Relaxed structures from a DFT study of the reaction O-GaMe2* + H2O + H2O → O-GaMe(OH)* + CH4 + H2O (co-reactant's ligand exchange; following O-H* + GaMe3 → O-GaMe2* + CH4; the grafted Ga is bonded to one O and one OH of the surface) on α-cristobalite SiO2(101) with 4.9 single silanols per nm²

They can include metastable forms and reference structures, such as a clean host or a free molecule. Learned potentials proposed many of the starting structures, and made any amorphous part.

A slab (C2GaH25O66Si32), relaxed in r2SCAN+rVV10 with the first 40 atoms held:
126
Lattice="12.8567 0 0 -2.0524 12.6918 0 0 0 25" pbc="T T F"
H 7.08 2.814 6
H 3.353 5.987 6
H -0.375 9.16 6
H 8.755 12.333 6
H 1.73 0.184 6.474
H 10.859 3.357 6.474
H 7.132 6.53 6.474
H 3.405 9.703 6.474
O 5.86 1.102 7.332
O 2.133 4.275 7.332
O 11.262 7.448 7.332
O 7.535 10.621 7.332
Si 6.589 2.542 7.355
Si 2.862 5.715 7.355
Si -0.866 8.888 7.355
Si 8.264 12.061 7.355
Si 2.254 0.294 7.843
O 9.266 0.518 7.774
Si 11.383 3.467 7.843
O 5.539 3.691 7.774
Si 7.656 6.64 7.843
O 1.812 6.864 7.774
Si 3.929 9.813 7.843
O 10.942 10.037 7.774
O 0 2.816 7.898
O 9.129 5.989 7.898
O 5.402 9.162 7.898
O 1.675 12.335 7.898
Si 5.232 0.017 8.345
O 2.383 1.84 8.29
Si 1.505 3.19 8.345
O 11.512 5.013 8.29
Si 10.634 6.363 8.345
O 7.785 8.186 8.29
Si 6.907 9.536 8.345
O 4.058 11.358 8.29
O 7.806 2.577 8.414
O 4.078 5.75 8.414
O 0.351 8.923 8.414
O 9.48 12.096 8.414
Si 1.641 8.062 8.837
Si 9.107 1.72 8.856
O 10.408 2.676 8.863
Si 5.377 4.893 8.858
O 6.68 5.849 8.863
O 2.953 9.008 8.869
Si 10.785 11.239 8.853
O -0.775 12.199 8.862
O 5.261 0.66 9.82
O 1.552 3.845 9.818
O 10.666 7.019 9.819
O 6.896 10.131 9.849
O 1.354 7.425 10.292
O 8.941 1.161 10.365
O 5.199 4.345 10.369
O 10.63 10.664 10.354
O 0.131 2.172 11.231
O 9.238 5.362 11.244
Si 4.633 0.429 11.285
Si 0.903 3.591 11.265
Si 10.026 6.775 11.272
Si 6.303 9.956 11.34
O 1.832 11.697 11.32
O 5.509 8.555 11.46
O 3.602 1.631 11.609
O -0.12 4.792 11.611
O 9.017 7.978 11.643
O 5.314 11.191 11.669
Si 1.945 7.644 11.771
Si 9.457 1.385 11.888
Si 5.687 4.547 11.904
O 3.398 6.956 11.871
Si -1.685 10.876 11.87
O 10.929 0.768 12.113
O 7.169 3.944 12.116
O 2.126 9.198 12.111
O -0.223 10.248 12.095
O -1.587 12.446 12.24
O 9.563 2.953 12.261
O 5.781 6.103 12.33
O 5.825 0.513 12.376
Si 12.48 1.122 12.365
O 2.06 3.619 12.396
Si 8.711 4.32 12.374
O 11.203 6.789 12.385
Si 4.85 7.424 12.416
O 7.527 10.008 12.401
Si 1.339 10.592 12.412
Si -0.347 5.916 12.75
Si 3.379 2.752 12.755
O 0.94 6.914 12.839
Si 8.842 9.136 12.761
O 10.119 10.115 12.834
Si 5.083 12.349 12.782
O 8.429 0.615 12.869
O 4.655 3.735 12.852
O -0.155 1.8 13.831
O 8.909 5.014 13.838
O 4.631 7.949 13.928
O 1.686 11.082 13.889
H 0.748 1.749 14.175
O 3.014 2.042 14.177
H 9.794 4.953 14.219
O -0.665 5.227 14.188
O 8.591 8.472 14.23
H 8.682 7.516 14.313
O 4.829 11.699 14.255
H 3.514 1.257 14.424
H -0.296 4.353 14.357
H 3.899 11.471 14.413
H 5.299 8.5 14.457
H 1.648 7.701 14.57
H 3.131 8.195 14.694
H -0.716 8.903 14.67
H 5.938 10.331 15.035
O 2.223 8.29 15.082
H 7.082 9.259 15.099
O 6.155 9.43 15.33
C -0.495 9.519 15.545
Ga 1.36 10.121 15.5
H -1.191 10.36 15.524
H -0.703 8.931 16.44
H 3.623 10.454 16.627
C 2.616 10.842 16.804
H 2.662 11.932 16.753
H 2.336 10.567 17.821

A slab (C2GaH25O66Si32), relaxed in r2SCAN+rVV10 with the first 40 atoms held:
126
Lattice="12.8567 0 0 -2.0524 12.6918 0 0 0 25" pbc="T T F"
H 7.08 2.814 6
H 3.353 5.987 6
H -0.375 9.16 6
H 8.755 12.333 6
H 1.73 0.184 6.474
H 10.859 3.357 6.474
H 7.132 6.53 6.474
H 3.405 9.703 6.474
O 5.86 1.102 7.332
O 2.133 4.275 7.332
O 11.262 7.448 7.332
O 7.535 10.621 7.332
Si 6.589 2.542 7.355
Si 2.862 5.715 7.355
Si -0.866 8.888 7.355
Si 8.264 12.061 7.355
Si 2.254 0.294 7.843
O 9.266 0.518 7.774
Si 11.383 3.467 7.843
O 5.539 3.691 7.774
Si 7.656 6.64 7.843
O 1.812 6.864 7.774
Si 3.929 9.813 7.843
O 10.942 10.037 7.774
O 0 2.816 7.898
O 9.129 5.989 7.898
O 5.402 9.162 7.898
O 1.675 12.335 7.898
Si 5.232 0.017 8.345
O 2.383 1.84 8.29
Si 1.505 3.19 8.345
O 11.512 5.013 8.29
Si 10.634 6.363 8.345
O 7.785 8.186 8.29
Si 6.907 9.536 8.345
O 4.058 11.358 8.29
O 7.806 2.577 8.414
O 4.078 5.75 8.414
O 0.351 8.923 8.414
O 9.48 12.096 8.414
Si 1.643 8.067 8.848
Si 10.778 11.238 8.847
Si 9.108 1.721 8.85
O 10.409 2.677 8.863
Si 5.377 4.892 8.86
O 6.68 5.847 8.865
O 2.958 9.007 8.868
O -0.774 12.19 8.865
O 5.299 0.627 9.836
O 1.555 3.833 9.821
O 10.666 7.005 9.824
O 6.918 10.128 9.85
O 1.358 7.52 10.34
O 10.548 10.664 10.336
O 8.944 1.152 10.352
O 5.19 4.34 10.37
O 0.169 2.082 11.191
O 9.237 5.3 11.207
O 1.885 11.56 11.225
Si 4.66 0.312 11.284
Si 0.916 3.517 11.262
Si 10.026 6.712 11.269
Si 6.327 9.88 11.329
O 5.552 8.457 11.37
O 3.605 1.492 11.613
O -0.139 4.679 11.633
O 9.005 7.897 11.661
O 5.317 11.08 11.706
Si -1.728 10.824 11.837
Si 9.459 1.355 11.874
Si 5.666 4.483 11.915
O 3.378 6.995 11.895
Si 1.901 7.646 11.853
O -0.263 10.172 11.934
O 10.933 0.74 12.099
O 7.161 3.91 12.113
Si 12.489 1.073 12.346
O 9.556 2.916 12.277
O -1.603 12.377 12.267
O 5.814 0.36 12.422
O 2.082 3.518 12.382
Si 8.706 4.285 12.36
O 5.728 6.032 12.388
O 11.196 6.699 12.384
Si 4.862 7.391 12.375
O 2.057 9.169 12.376
O 7.527 9.913 12.416
Si 1.245 10.592 12.375
Si 3.383 2.623 12.749
O 8.428 0.567 12.831
O 4.657 3.617 12.837
Si -0.36 5.819 12.761
O 0.924 6.801 12.831
Si 8.849 9.053 12.781
O 10.12 10.043 12.832
Si 5.112 12.256 12.805
O -0.142 1.782 13.8
O 8.906 5.005 13.812
O 1.342 11.357 13.769
O 4.826 8.008 13.89
H 0.768 1.75 14.131
H 3.303 0.955 14.22
O 3.028 1.882 14.157
H 9.803 4.973 14.171
O -0.706 5.114 14.187
H 4.029 8.492 14.155
H -0.404 4.206 14.303
H 8.637 7.438 14.316
O 8.65 8.4 14.26
O 4.918 11.627 14.294
H 5.649 11.065 14.675
H 0.551 8.31 14.856
H 5.953 9.019 14.897
H 3.749 10.681 14.917
H -0.873 9.233 15.34
H 7.28 9.569 15.382
O 6.33 9.743 15.431
O 3.208 9.965 15.367
Ga 1.205 10.679 15.507
C 0.173 9.031 15.583
H 3.661 9.805 16.204
H 4.315 0.104 16.456
H 0.203 8.571 16.571
H 2.569 0.127 16.703
C 1.403 12.182 16.734
H 1.534 11.857 17.767

A slab (C2GaH25O66Si32), relaxed in r2SCAN+rVV10 with the first 40 atoms held:
126
Lattice="12.8567 0 0 -2.0524 12.6918 0 0 0 25" pbc="T T F"
H 7.08 2.814 6
H 3.353 5.987 6
H -0.375 9.16 6
H 8.755 12.333 6
H 1.73 0.184 6.474
H 10.859 3.357 6.474
H 7.132 6.53 6.474
H 3.405 9.703 6.474
O 5.86 1.102 7.332
O 2.133 4.275 7.332
O 11.262 7.448 7.332
O 7.535 10.621 7.332
Si 6.589 2.542 7.355
Si 2.862 5.715 7.355
Si -0.866 8.888 7.355
Si 8.264 12.061 7.355
Si 2.254 0.294 7.843
O 9.266 0.518 7.774
Si 11.383 3.467 7.843
O 5.539 3.691 7.774
Si 7.656 6.64 7.843
O 1.812 6.864 7.774
Si 3.929 9.813 7.843
O 10.942 10.037 7.774
O 0 2.816 7.898
O 9.129 5.989 7.898
O 5.402 9.162 7.898
O 1.675 12.335 7.898
Si 5.232 0.017 8.345
O 2.383 1.84 8.29
Si 1.505 3.19 8.345
O 11.512 5.013 8.29
Si 10.634 6.363 8.345
O 7.785 8.186 8.29
Si 6.907 9.536 8.345
O 4.058 11.358 8.29
O 7.806 2.577 8.414
O 4.078 5.75 8.414
O 0.351 8.923 8.414
O 9.48 12.096 8.414
Si 10.774 11.237 8.849
Si 9.107 1.72 8.85
O 10.407 2.678 8.863
Si 5.376 4.888 8.851
O 6.677 5.848 8.866
Si 1.65 8.07 8.858
O 2.959 9.015 8.864
O -0.776 12.188 8.865
O 5.292 0.647 9.825
O 1.532 3.832 9.824
O 10.66 7.006 9.824
O 6.911 10.168 9.832
O 5.183 4.279 10.336
O 10.511 10.662 10.333
O 8.94 1.146 10.352
O 1.46 7.543 10.379
O 0.095 2.161 11.247
O 9.196 5.355 11.238
O 1.78 11.645 11.186
Si 4.597 0.373 11.253
Si 0.884 3.575 11.274
Si 9.996 6.762 11.269
O 5.5 8.527 11.314
Si 6.275 9.95 11.294
O 3.576 1.59 11.547
O -0.123 4.791 11.621
O 8.984 7.97 11.618
O 5.264 11.156 11.647
Si 11.066 10.846 11.842
Si 9.428 1.375 11.879
Si 5.659 4.476 11.87
Si 1.922 7.763 11.917
O -0.327 10.198 11.947
O 10.89 0.754 12.15
O 7.146 3.899 12.111
O 9.546 2.943 12.244
O 5.751 6.051 12.213
O 3.392 7.135 12.163
O -1.652 12.408 12.231
O 5.738 0.401 12.407
Si 12.447 1.104 12.377
O 2.052 3.581 12.393
Si 8.684 4.301 12.365
O 11.163 6.766 12.393
Si 4.956 7.438 12.38
O 2.012 9.303 12.38
O 7.454 9.978 12.401
Si 1.162 10.701 12.371
Si 3.356 2.675 12.729
O 8.363 0.615 12.83
O 4.627 3.679 12.828
Si -0.371 5.913 12.76
Si 8.764 9.1 12.759
O 10.046 10.078 12.844
Si 5.042 12.307 12.768
O 0.899 6.92 12.867
O 1.221 11.53 13.728
O -0.159 1.761 13.847
O 8.885 4.977 13.835
O 5.167 7.99 13.905
H 3.24 0.942 14.125
O 3.021 1.89 14.11
H 0.756 1.727 14.164
H 9.777 4.919 14.201
O -0.703 5.205 14.188
H 6.08 8.062 14.218
O 8.391 8.394 14.181
O 4.825 11.65 14.252
H -0.325 4.335 14.355
H 8.819 7.557 14.389
H -0.038 8.717 14.544
H 5.624 11.485 14.759
H 2.108 7.295 14.86
H 3.639 7.519 14.928
H 3.404 10.693 15.143
O 2.811 7.653 15.416
C -0.188 9.279 15.467
H -1.251 9.514 15.54
Ga 0.879 10.922 15.491
H 2.815 9.275 15.593
O 2.776 10.26 15.75
H 0.07 8.633 16.309
H 1.878 0.352 16.447
H 3.637 0.463 16.526
C 0.738 12.479 16.653
H 0.705 12.17 17.699

A slab (C2GaH25O66Si32), relaxed in r2SCAN+rVV10 with the first 40 atoms held:
126
Lattice="12.8567 0 0 -2.0524 12.6918 0 0 0 25" pbc="T T F"
H 7.08 2.814 6
H 3.353 5.987 6
H -0.375 9.16 6
H 8.755 12.333 6
H 1.73 0.184 6.474
H 10.859 3.357 6.474
H 7.132 6.53 6.474
H 3.405 9.703 6.474
O 5.86 1.102 7.332
O 2.133 4.275 7.332
O 11.262 7.448 7.332
O 7.535 10.621 7.332
Si 6.589 2.542 7.355
Si 2.862 5.715 7.355
Si -0.866 8.888 7.355
Si 8.264 12.061 7.355
Si 2.254 0.294 7.843
O 9.266 0.518 7.774
Si 11.383 3.467 7.843
O 5.539 3.691 7.774
Si 7.656 6.64 7.843
O 1.812 6.864 7.774
Si 3.929 9.813 7.843
O 10.942 10.037 7.774
O 0 2.816 7.898
O 9.129 5.989 7.898
O 5.402 9.162 7.898
O 1.675 12.335 7.898
Si 5.232 0.017 8.345
O 2.383 1.84 8.29
Si 1.505 3.19 8.345
O 11.512 5.013 8.29
Si 10.634 6.363 8.345
O 7.785 8.186 8.29
Si 6.907 9.536 8.345
O 4.058 11.358 8.29
O 7.806 2.577 8.414
O 4.078 5.75 8.414
O 0.351 8.923 8.414
O 9.48 12.096 8.414
Si 10.777 11.241 8.843
Si 9.104 1.718 8.856
O 10.407 2.675 8.865
Si 5.373 4.89 8.853
O 6.681 5.842 8.866
Si 1.651 8.067 8.854
O 2.957 9.017 8.863
O -0.774 12.19 8.867
O 5.292 0.663 9.815
O 1.539 3.837 9.823
O 10.651 6.971 9.842
O 6.945 10.163 9.831
O 5.144 4.321 10.347
O 10.541 10.674 10.339
O 8.925 1.147 10.36
O 1.457 7.517 10.36
O 0.132 2.131 11.219
O 1.878 11.629 11.24
Si 4.653 0.376 11.263
Si 0.909 3.552 11.274
O 9.239 5.339 11.345
Si 10.049 6.74 11.318
O 5.589 8.478 11.316
Si 6.34 9.913 11.301
O 3.598 1.556 11.584
O -0.124 4.733 11.657
O 9.054 7.963 11.671
O 5.307 11.098 11.658
Si -1.708 10.868 11.819
Si 9.43 1.325 11.89
Si 5.665 4.465 11.873
Si 1.988 7.706 11.88
O -0.243 10.23 11.927
O 7.141 3.823 12.001
O 3.465 7.075 12.039
O 10.915 0.725 12.088
O 9.52 2.884 12.31
O 5.803 6.015 12.311
O 2.102 9.246 12.337
O -1.605 12.419 12.257
O 5.828 0.436 12.372
Si 12.457 1.1 12.354
O 2.076 3.549 12.39
Si 8.653 4.245 12.381
O 11.246 6.755 12.404
Si 5.002 7.412 12.393
O 7.541 9.962 12.39
Si 1.266 10.643 12.388
Si 3.38 2.657 12.75
O 4.654 3.654 12.844
Si -0.29 5.894 12.772
O 0.976 6.887 12.839
Si 8.858 9.118 12.786
Si 5.07 12.247 12.78
O 8.421 0.514 12.861
O 10.172 10.075 12.862
O -0.218 1.79 13.82
O 8.779 4.937 13.849
O 1.354 11.364 13.808
O 5.261 7.98 13.898
O 3.051 1.888 14.146
H 4.907 8.844 14.135
H 3.239 0.937 14.162
H 0.681 1.791 14.18
O -0.49 5.233 14.25
O 4.789 11.543 14.22
H -0.593 4.276 14.294
O 8.708 8.489 14.281
H -1.389 9.79 14.328
H 7.833 8.146 14.5
H 3.853 11.507 14.454
H 8.521 4.424 14.617
O -0.653 9.449 14.858
H 10.17 7.445 15.198
H 11.375 6.474 15.287
H -0.992 8.582 15.251
H 2.31 8.651 15.328
Ga 0.812 10.687 15.509
O 11.014 7.299 15.653
H -0.989 12.46 15.751
C 2.162 9.409 16.101
H 3.121 9.896 16.293
C -0.147 12.149 16.375
H 2.548 0.326 16.529
H 1.869 8.901 17.021
H -0.544 11.85 17.346

A slab (CGaH19O65Si32), relaxed in r2SCAN+rVV10 with the first 40 atoms held:
118
Lattice="12.8567 0 0 -2.0524 12.6918 0 0 0 25" pbc="T T F"
H 7.08 2.814 6
H 3.353 5.987 6
H -0.375 9.16 6
H 8.755 12.333 6
H 1.73 0.184 6.474
H 10.859 3.357 6.474
H 7.132 6.53 6.474
H 3.405 9.703 6.474
O 5.86 1.102 7.332
O 2.133 4.275 7.332
O 11.262 7.448 7.332
O 7.535 10.621 7.332
Si 6.589 2.542 7.355
Si 2.862 5.715 7.355
Si -0.866 8.888 7.355
Si 8.264 12.061 7.355
Si 2.254 0.294 7.843
O 9.266 0.518 7.774
Si 11.383 3.467 7.843
O 5.539 3.691 7.774
Si 7.656 6.64 7.843
O 1.812 6.864 7.774
Si 3.929 9.813 7.843
O 10.942 10.037 7.774
O 0 2.816 7.898
O 9.129 5.989 7.898
O 5.402 9.162 7.898
O 1.675 12.335 7.898
Si 5.232 0.017 8.345
O 2.383 1.84 8.29
Si 1.505 3.19 8.345
O 11.512 5.013 8.29
Si 10.634 6.363 8.345
O 7.785 8.186 8.29
Si 6.907 9.536 8.345
O 4.058 11.358 8.29
O 7.806 2.577 8.414
O 4.078 5.75 8.414
O 0.351 8.923 8.414
O 9.48 12.096 8.414
Si 9.106 1.719 8.856
O 10.407 2.675 8.865
Si 5.378 4.894 8.856
O 6.681 5.849 8.863
Si 1.65 8.065 8.852
O 2.953 9.019 8.863
Si 10.78 11.237 8.854
O -0.776 12.194 8.863
O 5.217 0.662 9.825
O 1.519 3.834 9.82
O 10.652 7.004 9.824
O 6.948 10.185 9.818
O 1.458 7.478 10.344
O 10.58 10.656 10.348
O 8.927 1.151 10.365
O 5.193 4.347 10.365
O 0.059 2.18 11.248
O 9.196 5.341 11.243
O 5.455 8.524 11.201
Si 6.258 9.929 11.242
Si 4.533 0.443 11.272
Si 0.844 3.6 11.261
Si 9.976 6.762 11.262
O 1.694 11.724 11.264
O 3.565 1.677 11.635
O -0.18 4.812 11.576
O 8.951 7.967 11.589
O 5.234 11.141 11.557
Si 9.393 1.362 11.905
Si 5.647 4.565 11.906
Si 1.917 7.718 11.879
Si 11.061 10.864 11.884
O 3.392 7.113 12.144
O -0.334 10.243 12.129
O 10.863 0.773 12.184
O 7.118 3.958 12.169
O 2.044 9.283 12.226
O -1.686 12.432 12.246
O 9.471 2.924 12.296
O 5.773 6.135 12.289
O 5.739 0.449 12.366
Si 12.424 1.132 12.392
O 1.994 3.643 12.39
Si 8.668 4.32 12.393
O 11.129 6.789 12.396
Si 4.933 7.508 12.36
O 7.395 9.949 12.391
Si 1.208 10.664 12.412
Si -0.399 5.926 12.734
Si 8.726 9.089 12.739
Si 4.998 12.278 12.673
O 8.334 0.544 12.837
Si 3.316 2.795 12.797
O 0.866 6.929 12.827
O 9.99 10.089 12.828
O 4.59 3.799 12.852
O 8.914 5.019 13.848
O 5.166 8.266 13.798
O 1.469 11.292 13.847
O -0.164 1.802 13.852
O -0.742 5.192 14.149
H 6.066 8.191 14.149
H 4.959 10.541 14.119
O 4.631 11.457 14.085
H 0.755 1.771 14.164
O 2.95 2.142 14.219
H 9.826 4.983 14.17
O 8.368 8.359 14.153
H -0.341 4.33 14.31
H 8.719 7.472 14.291
H 3.612 1.57 14.694
Ga 2.737 11.502 15.116
O 4.712 0.6 15.411
H 3.314 9.174 15.878
H 5.221 0.934 16.152
C 3.113 10.11 16.402
H 3.978 10.363 17.013
H 2.255 9.959 17.056

A slab (CGaH19O65Si32), relaxed in r2SCAN+rVV10 with the first 40 atoms held:
118
Lattice="12.8567 0 0 -2.0524 12.6918 0 0 0 25" pbc="T T F"
H 7.08 2.814 6
H 3.353 5.987 6
H -0.375 9.16 6
H 8.755 12.333 6
H 1.73 0.184 6.474
H 10.859 3.357 6.474
H 7.132 6.53 6.474
H 3.405 9.703 6.474
O 5.86 1.102 7.332
O 2.133 4.275 7.332
O 11.262 7.448 7.332
O 7.535 10.621 7.332
Si 6.589 2.542 7.355
Si 2.862 5.715 7.355
Si -0.866 8.888 7.355
Si 8.264 12.061 7.355
Si 2.254 0.294 7.843
O 9.266 0.518 7.774
Si 11.383 3.467 7.843
O 5.539 3.691 7.774
Si 7.656 6.64 7.843
O 1.812 6.864 7.774
Si 3.929 9.813 7.843
O 10.942 10.037 7.774
O 0 2.816 7.898
O 9.129 5.989 7.898
O 5.402 9.162 7.898
O 1.675 12.335 7.898
Si 5.232 0.017 8.345
O 2.383 1.84 8.29
Si 1.505 3.19 8.345
O 11.512 5.013 8.29
Si 10.634 6.363 8.345
O 7.785 8.186 8.29
Si 6.907 9.536 8.345
O 4.058 11.358 8.29
O 7.806 2.577 8.414
O 4.078 5.75 8.414
O 0.351 8.923 8.414
O 9.48 12.096 8.414
Si 1.646 8.065 8.849
Si 9.105 1.719 8.853
O 10.408 2.673 8.866
Si 5.376 4.895 8.862
O 6.683 5.843 8.863
O 2.954 9.015 8.866
Si 10.781 11.239 8.851
O -0.775 12.197 8.862
O 5.275 0.648 9.829
O 1.535 3.829 9.825
O 10.628 6.993 9.831
O 6.969 10.156 9.829
O 1.4 7.49 10.337
O 10.598 10.671 10.349
O 8.909 1.142 10.354
O 5.17 4.371 10.379
O 0.046 2.179 11.217
O 5.524 8.443 11.211
O 1.741 11.661 11.201
Si 4.58 0.377 11.254
Si 0.856 3.581 11.261
O 9.209 5.334 11.292
Si 9.982 6.76 11.291
Si 6.298 9.861 11.258
O 5.251 11.071 11.546
O 3.583 1.595 11.594
O -0.144 4.798 11.603
O 8.971 7.968 11.646
Si 9.382 1.341 11.891
Si 5.627 4.553 11.927
Si 1.905 7.692 11.859
Si 11.082 10.893 11.88
O 3.375 7.055 12.025
O 10.859 0.748 12.137
O 7.101 3.937 12.137
O -0.313 10.267 12.13
O -1.652 12.465 12.243
O 9.451 2.897 12.295
O 2.045 9.25 12.255
O 5.745 0.357 12.396
Si 12.406 1.137 12.363
O 2.009 3.561 12.397
Si 8.646 4.296 12.412
O 5.719 6.1 12.39
O 11.166 6.781 12.391
Si 4.89 7.491 12.374
O 7.416 9.908 12.421
Si 1.237 10.65 12.384
Si 5.031 12.201 12.665
O 8.342 0.497 12.821
Si 3.335 2.705 12.75
Si -0.382 5.911 12.757
Si 8.783 9.104 12.798
O 10.013 10.148 12.827
O 4.588 3.718 12.85
O 0.887 6.915 12.851
O -0.23 1.832 13.823
O 5.034 8.319 13.756
O 1.538 11.359 13.792
O 8.811 4.945 13.89
H 5.144 10.476 14.095
O 4.716 11.353 14.078
H 3.259 1.004 14.195
H 0.67 1.787 14.172
O 3.011 1.937 14.152
H 9.708 5.089 14.215
O -0.706 5.183 14.175
H -0.423 4.268 14.28
H 4.255 8.537 14.342
O 8.693 8.466 14.277
H 8.118 7.709 14.412
Ga 2.856 11.121 15.049
H 2.331 8.818 15.239
O 3.149 9.322 15.257
H 5.194 0.755 15.975
C 2.942 12.472 16.422
H 2.001 12.531 16.967
H 3.741 12.242 17.125

A slab (CGaH19O65Si32), relaxed in r2SCAN+rVV10 with the first 40 atoms held:
118
Lattice="12.8567 0 0 -2.0524 12.6918 0 0 0 25" pbc="T T F"
H 7.08 2.814 6
H 3.353 5.987 6
H -0.375 9.16 6
H 8.755 12.333 6
H 1.73 0.184 6.474
H 10.859 3.357 6.474
H 7.132 6.53 6.474
H 3.405 9.703 6.474
O 5.86 1.102 7.332
O 2.133 4.275 7.332
O 11.262 7.448 7.332
O 7.535 10.621 7.332
Si 6.589 2.542 7.355
Si 2.862 5.715 7.355
Si -0.866 8.888 7.355
Si 8.264 12.061 7.355
Si 2.254 0.294 7.843
O 9.266 0.518 7.774
Si 11.383 3.467 7.843
O 5.539 3.691 7.774
Si 7.656 6.64 7.843
O 1.812 6.864 7.774
Si 3.929 9.813 7.843
O 10.942 10.037 7.774
O 0 2.816 7.898
O 9.129 5.989 7.898
O 5.402 9.162 7.898
O 1.675 12.335 7.898
Si 5.232 0.017 8.345
O 2.383 1.84 8.29
Si 1.505 3.19 8.345
O 11.512 5.013 8.29
Si 10.634 6.363 8.345
O 7.785 8.186 8.29
Si 6.907 9.536 8.345
O 4.058 11.358 8.29
O 7.806 2.577 8.414
O 4.078 5.75 8.414
O 0.351 8.923 8.414
O 9.48 12.096 8.414
Si 9.105 1.719 8.852
O 10.408 2.673 8.865
Si 5.376 4.894 8.86
O 6.682 5.844 8.864
Si 1.646 8.065 8.852
O 2.954 9.015 8.865
Si 10.782 11.239 8.852
O -0.775 12.198 8.862
O 5.275 0.657 9.823
O 1.536 3.83 9.824
O 10.628 6.994 9.831
O 6.95 10.156 9.832
O 1.405 7.494 10.341
O 8.913 1.14 10.352
O 5.17 4.352 10.37
O 10.609 10.671 10.351
Si 4.576 0.384 11.245
O 0.046 2.181 11.216
O 5.516 8.451 11.234
O 1.754 11.659 11.193
Si 0.854 3.585 11.259
O 9.194 5.344 11.29
Si 9.978 6.764 11.289
Si 6.292 9.868 11.271
O 3.566 1.593 11.58
O -0.149 4.799 11.598
O 8.974 7.979 11.642
O 5.249 11.077 11.582
Si 9.391 1.35 11.885
Si 5.631 4.535 11.916
Si 1.91 7.691 11.867
Si -1.762 10.895 11.882
O 3.376 7.044 12.029
O 10.862 0.748 12.14
O 7.104 3.916 12.131
O -0.298 10.276 12.141
O -1.645 12.468 12.243
O 9.47 2.908 12.279
O 2.062 9.251 12.253
O 5.744 0.389 12.383
Si 12.41 1.138 12.361
O 2.005 3.563 12.398
Si 8.645 4.295 12.405
O 5.73 6.083 12.364
O 11.158 6.778 12.393
Si 4.894 7.47 12.38
O 7.424 9.92 12.421
Si 1.257 10.65 12.382
Si 3.329 2.7 12.74
Si 5.026 12.236 12.671
O 8.344 0.521 12.822
O 4.589 3.706 12.843
Si -0.386 5.912 12.755
O 0.881 6.914 12.845
Si 8.789 9.113 12.795
O 10.025 10.149 12.829
O -0.226 1.833 13.822
O 5.061 8.24 13.79
O 1.574 11.382 13.777
O 8.803 4.936 13.887
O 3.013 1.921 14.14
O 4.69 11.448 14.115
H 3.239 0.981 14.156
H 0.679 1.795 14.162
H 9.701 5.095 14.205
O -0.714 5.175 14.167
H 5.172 10.612 14.231
H -0.43 4.259 14.265
H 4.285 8.518 14.345
O 8.694 8.472 14.274
H 8.078 7.748 14.41
Ga 2.835 11.154 15.079
O 3.214 9.372 15.254
H 4.999 0.768 16.087
H 3.073 9.017 16.134
C 2.807 12.46 16.5
H 1.851 12.439 17.023
H 3.605 12.27 17.218

A slab (CGaH19O65Si32), relaxed in r2SCAN+rVV10 with the first 40 atoms held:
118
Lattice="12.8567 0 0 -2.0524 12.6918 0 0 0 25" pbc="T T F"
H 7.08 2.814 6
H 3.353 5.987 6
H -0.375 9.16 6
H 8.755 12.333 6
H 1.73 0.184 6.474
H 10.859 3.357 6.474
H 7.132 6.53 6.474
H 3.405 9.703 6.474
O 5.86 1.102 7.332
O 2.133 4.275 7.332
O 11.262 7.448 7.332
O 7.535 10.621 7.332
Si 6.589 2.542 7.355
Si 2.862 5.715 7.355
Si -0.866 8.888 7.355
Si 8.264 12.061 7.355
Si 2.254 0.294 7.843
O 9.266 0.518 7.774
Si 11.383 3.467 7.843
O 5.539 3.691 7.774
Si 7.656 6.64 7.843
O 1.812 6.864 7.774
Si 3.929 9.813 7.843
O 10.942 10.037 7.774
O 0 2.816 7.898
O 9.129 5.989 7.898
O 5.402 9.162 7.898
O 1.675 12.335 7.898
Si 5.232 0.017 8.345
O 2.383 1.84 8.29
Si 1.505 3.19 8.345
O 11.512 5.013 8.29
Si 10.634 6.363 8.345
O 7.785 8.186 8.29
Si 6.907 9.536 8.345
O 4.058 11.358 8.29
O 7.806 2.577 8.414
O 4.078 5.75 8.414
O 0.351 8.923 8.414
O 9.48 12.096 8.414
Si 9.107 1.719 8.855
O 10.407 2.676 8.865
Si 5.378 4.894 8.855
O 6.68 5.849 8.863
Si 1.65 8.065 8.852
O 2.953 9.02 8.863
Si 10.78 11.237 8.854
O -0.777 12.194 8.863
O 5.219 0.665 9.824
O 1.518 3.836 9.82
O 10.651 7.005 9.824
O 6.944 10.185 9.819
O 1.462 7.477 10.344
O 10.582 10.652 10.346
O 8.931 1.147 10.362
O 5.196 4.342 10.363
O 9.188 5.352 11.246
O 5.454 8.53 11.211
Si 6.257 9.934 11.246
Si 4.532 0.448 11.27
O 0.054 2.19 11.253
Si 0.843 3.607 11.262
Si 9.974 6.769 11.263
O 1.695 11.729 11.26
O 3.562 1.681 11.632
O -0.177 4.823 11.577
O 8.953 7.979 11.59
O 5.235 11.147 11.564
Si 9.398 1.365 11.901
Si 5.65 4.562 11.904
Si 1.921 7.722 11.879
Si 11.065 10.867 11.88
O 3.394 7.113 12.149
O -0.33 10.244 12.126
O 10.865 0.773 12.187
O 7.12 3.954 12.171
O 2.049 9.288 12.22
O -1.679 12.438 12.231
O 9.48 2.929 12.28
O 5.776 6.133 12.279
O 5.737 0.456 12.365
Si 12.427 1.134 12.393
O 1.995 3.649 12.39
Si 8.67 4.32 12.392
O 11.127 6.795 12.397
Si 4.936 7.505 12.364
O 7.396 9.958 12.393
Si 1.211 10.667 12.407
Si -0.399 5.936 12.735
Si 8.729 9.1 12.739
Si 4.998 12.29 12.673
O 8.334 0.557 12.836
Si 3.315 2.798 12.795
O 0.866 6.939 12.828
O 9.994 10.099 12.828
O 4.592 3.799 12.851
O 5.173 8.246 13.809
O 1.472 11.295 13.842
O -0.158 1.789 13.857
O 8.92 5.006 13.851
O 4.633 11.481 14.093
H 0.763 1.763 14.163
O 2.948 2.143 14.216
H 9.834 4.971 14.169
O -0.744 5.207 14.151
H 6.075 8.171 14.154
O 8.372 8.374 14.155
H 4.985 10.578 14.15
H -0.312 4.367 14.338
H 8.753 7.503 14.314
H 3.607 1.571 14.694
Ga 2.734 11.506 15.116
O 4.695 0.602 15.421
H 3.442 9.211 15.869
H 5.205 0.937 16.16
C 3.111 10.108 16.395
H 2.21 9.861 16.955
H 3.887 10.41 17.097
